Relaxed structures: Fm-3m K2Te(111) on Fd-3m CoCr2O4(111)

2 cells of K2Te(111) on 2 of CoCr2O4(111), with [10-1] along [10-1]; the film is strained by +2.1% and +2.1% in the plane and −1.4% along its normal. The learned potential PET-MAD placed the film on the substrate, for up to three pairs of terminations. DFT then relaxed up to 6 Å on each side of the interface, with the rest of the substrate held and the rest of the film rigid, and the same atoms of each slab alone.

The interface (16 Co, 32 Cr, 16 K, 64 O and 8 Te atoms), relaxed in r2SCAN+rVV10:
136
Lattice="5.8707 0 0 0 10.1684 0 0 0 51.2" pbc="T T F"
O 2.184 3.088 6.838
Cr 2.866 2.005 8.062
Co 1.737 4.456 8.051
Co 5.843 0.048 8.879
O 4.244 1.067 9
O 1.621 0.98 9.147
O 1.299 5.906 9.165
O 0.018 8.397 9.235
O 3.04 8.525 9.31
O 2.966 3.366 9.412
O 0.11 3.473 9.401
Cr 1.552 7.594 10.044
Cr 2.911 0.007 10.312
Cr 4.47 2.659 10.341
Cr 4.488 7.843 10.375
Cr 1.524 2.584 10.466
Cr 0.226 5.072 10.471
O 5.838 6.776 11.29
O 2.999 1.666 11.37
O 2.983 6.966 11.41
O 0.018 1.855 11.494
O 4.623 4.227 11.533
O 1.611 9.259 11.47
O 4.287 9.349 11.536
O 1.425 4.159 11.659
Co 0.061 0.013 12.182
Co 3.032 5.167 12.152
Cr 2.902 8.482 12.719
Cr 0.006 3.39 12.796
Co 2.943 1.684 13.338
Co 5.866 6.782 13.31
O 1.339 2.616 14.013
O 4.532 2.616 14.013
O 0 4.936 14.013
O 1.596 7.7 14.013
O 4.275 7.7 14.013
O 2.935 10.02 14.013
O 0 0 14.118
O 2.935 5.084 14.118
Cr 0 1.695 15.159
Cr 1.468 4.237 15.159
Cr 4.403 4.237 15.159
Cr 2.935 6.779 15.159
Cr 1.468 9.321 15.159
Cr 4.403 9.321 15.159
O 0 3.389 16.2
O 2.935 8.474 16.2
O 1.339 0.773 16.305
O 4.532 0.773 16.305
O 2.935 3.538 16.305
O 1.596 5.857 16.305
O 4.275 5.857 16.305
O 0 8.622 16.305
Co 2.935 1.695 16.957
Co 0 6.779 16.957
Cr 0 0 17.556
Cr 2.935 5.084 17.556
Co 0 3.389 18.155
Co 2.935 8.474 18.155
O 0 1.546 18.806
O 1.596 4.311 18.806
O 4.275 4.311 18.806
O 2.935 6.631 18.806
O 1.339 9.395 18.806
O 4.532 9.395 18.806
O 2.935 1.695 18.911
O 0 6.779 18.911
Cr 1.468 0.847 19.952
Cr 4.403 0.847 19.952
Cr 2.935 3.389 19.952
Cr 1.468 5.932 19.952
Cr 4.403 5.932 19.952
Cr 0 8.474 19.952
O 0 0 20.993
O 2.935 5.084 20.993
O 2.935 0.148 21.098
O 1.596 2.468 21.098
O 4.275 2.468 21.098
O 0 5.232 21.098
O 1.339 7.552 21.098
O 4.532 7.552 21.098
Co 0 3.391 21.756
Co 2.938 8.471 21.778
Cr 2.931 1.693 22.337
Cr 5.865 6.789 22.344
Co 2.972 5.077 22.943
Co 0.043 10.137 22.958
O 1.63 0.894 23.614
O 4.298 0.934 23.566
O 2.932 3.231 23.59
O 1.349 5.987 23.552
O 4.548 6.019 23.592
O 0.05 8.307 23.605
O 0.007 3.369 23.707
O 2.954 8.489 23.741
Cr 3.075 0.027 24.72
Cr 4.392 2.557 24.728
Cr 0.007 5.081 24.724
Cr 1.544 7.492 24.72
Cr 1.49 2.517 24.758
Cr 4.447 7.636 24.805
O 0.066 6.759 25.712
O 2.967 1.668 25.751
O 2.957 6.878 25.806
O 4.382 9.313 25.79
O 5.862 1.856 25.908
O 1.329 4.137 25.877
O 4.51 4.19 25.875
Co 2.865 5.142 26.571
Co 5.369 0.252 26.888
Cr 5.753 3.38 27.118
K 5.438 6.874 28.122
K 2.767 1.888 28.388
O 5.121 2.972 28.614
Te 2.514 5.317 29.259
Te 5.744 9.991 29.364
K 2.749 8.534 30.386
K 5.551 4.034 30.7
K 5.619 0.209 32.879
K 2.683 5.294 32.879
Te 5.618 3.597 34.011
Te 2.683 8.681 34.011
K 2.681 1.902 35.143
K 5.617 6.986 35.143
K 5.619 3.599 37.507
K 2.683 8.683 37.507
Te 2.683 1.903 38.639
Te 5.618 6.987 38.639
K 5.617 0.207 39.77
K 2.681 5.291 39.77
K 2.694 1.897 42.119
K 5.629 6.981 42.119
Te 5.62 0.211 43.295
Te 2.685 5.295 43.295
K 5.619 3.596 44.34
K 2.683 8.681 44.34

The strained slab of Fm-3m K2Te(111) alone (16 K and 8 Te atoms), relaxed in r2SCAN+rVV10:
24
Lattice="5.8707 0 0 0 10.1684 0 0 0 30.24" pbc="T T F"
K 2.88 1.958 7.132
K 5.815 7.042 7.132
Te 5.814 0.258 8.143
Te 2.879 5.342 8.143
K 5.816 3.649 9.309
K 2.881 8.733 9.309
K 5.814 0.262 11.647
K 2.878 5.346 11.647
Te 5.813 3.65 12.779
Te 2.878 8.734 12.779
K 2.876 1.954 13.911
K 5.812 7.038 13.911
K 5.814 3.652 16.275
K 2.878 8.736 16.275
Te 2.878 1.955 17.407
Te 5.813 7.039 17.407
K 5.812 0.26 18.538
K 2.876 5.344 18.538
K 2.889 1.95 20.887
K 5.824 7.034 20.887
Te 5.815 0.263 22.063
Te 2.88 5.348 22.063
K 5.814 3.649 23.108
K 2.879 8.733 23.108

The interface (16 Co, 32 Cr, 16 K, 64 O and 8 Te atoms), relaxed in r2SCAN+rVV10:
136
Lattice="5.8707 0 0 0 10.1684 0 0 0 51.2" pbc="T T F"
O 2.19 3.092 6.857
Cr 2.866 2.006 8.081
Co 1.742 4.46 8.069
Co 5.843 0.047 8.898
O 4.243 1.068 9.019
O 1.621 0.98 9.164
O 1.301 5.906 9.184
O 0.018 8.396 9.254
O 3.04 8.525 9.328
O 2.966 3.367 9.431
O 0.11 3.472 9.42
Cr 1.552 7.595 10.063
Cr 2.912 0.006 10.33
Cr 4.47 2.659 10.36
Cr 4.488 7.843 10.394
Cr 1.524 2.584 10.485
Cr 0.226 5.072 10.489
O 5.838 6.775 11.309
O 2.999 1.665 11.388
O 2.983 6.965 11.429
O 0.018 1.855 11.513
O 1.611 9.259 11.488
O 4.623 4.227 11.551
O 4.288 9.349 11.555
O 1.425 4.16 11.677
Co 0.062 0.013 12.2
Co 3.032 5.167 12.17
Cr 2.902 8.482 12.737
Cr 0.006 3.39 12.815
Co 5.866 6.782 13.329
Co 2.942 1.684 13.357
O 1.339 2.616 14.031
O 4.532 2.616 14.031
O 0 4.936 14.031
O 1.596 7.7 14.031
O 4.275 7.7 14.031
O 2.935 10.02 14.031
O 0 0 14.136
O 2.935 5.084 14.136
Cr 0 1.695 15.177
Cr 1.468 4.237 15.177
Cr 4.403 4.237 15.177
Cr 2.935 6.779 15.177
Cr 1.468 9.321 15.177
Cr 4.403 9.321 15.177
O 0 3.389 16.218
O 2.935 8.474 16.218
O 1.339 0.773 16.323
O 4.532 0.773 16.323
O 2.935 3.538 16.323
O 1.596 5.857 16.323
O 4.275 5.857 16.323
O 0 8.622 16.323
Co 2.935 1.695 16.975
Co 0 6.779 16.975
Cr 0 0 17.574
Cr 2.935 5.084 17.574
Co 0 3.389 18.173
Co 2.935 8.474 18.173
O 0 1.546 18.825
O 1.596 4.311 18.825
O 4.275 4.311 18.825
O 2.935 6.631 18.825
O 1.339 9.395 18.825
O 4.532 9.395 18.825
O 2.935 1.695 18.929
O 0 6.779 18.929
Cr 1.468 0.847 19.971
Cr 4.403 0.847 19.971
Cr 2.935 3.389 19.971
Cr 1.468 5.932 19.971
Cr 4.403 5.932 19.971
Cr 0 8.474 19.971
O 0 0 21.012
O 2.935 5.084 21.012
O 2.935 0.148 21.116
O 1.596 2.468 21.116
O 4.275 2.468 21.116
O 0 5.232 21.116
O 1.339 7.552 21.116
O 4.532 7.552 21.116
Co 0.001 3.392 21.757
Co 2.943 8.471 21.815
Cr 2.948 1.692 22.345
Cr 0.003 6.798 22.376
Co 2.998 5.091 22.96
Co 0.07 10.132 22.976
O 1.668 0.875 23.607
O 4.323 0.938 23.565
O 2.975 3.241 23.588
O 1.369 5.994 23.577
O 4.566 6.038 23.641
O 0.025 3.387 23.698
O 0.083 8.312 23.665
O 2.998 8.472 23.792
Cr 3.131 0.025 24.744
Cr 1.519 2.504 24.717
Cr 4.432 2.551 24.73
Cr 0.034 5.077 24.744
Cr 1.584 7.474 24.767
Cr 4.483 7.646 24.879
O 2.984 1.681 25.734
O 0.055 1.823 25.819
O 1.357 4.111 25.835
O 0.11 6.748 25.762
O 3.004 6.825 25.87
O 4.341 9.349 25.931
O 4.599 4.159 25.957
Co 2.895 5.033 26.523
Co 5.225 0.429 27.108
Cr 0.015 3.268 27.109
K 5.11 6.643 28.062
O 5.056 2.094 28.163
K 2.539 1.258 28.297
Te 2.026 4.639 29.088
Te 5.647 9.502 29.556
K 5.29 2.795 30.547
K 2.616 7.914 30.464
K 2.539 4.587 32.89
K 5.474 9.671 32.89
Te 5.474 2.891 34.022
Te 2.538 7.975 34.022
K 2.537 1.195 35.154
K 5.472 6.279 35.154
K 5.474 2.892 37.518
K 2.539 7.977 37.518
Te 2.538 1.196 38.65
Te 5.474 6.28 38.65
K 2.537 4.585 39.782
K 5.472 9.669 39.782
K 2.549 1.19 42.13
K 5.484 6.274 42.13
Te 2.54 4.588 43.306
Te 5.475 9.672 43.306
K 5.474 2.89 44.351
K 2.539 7.974 44.351
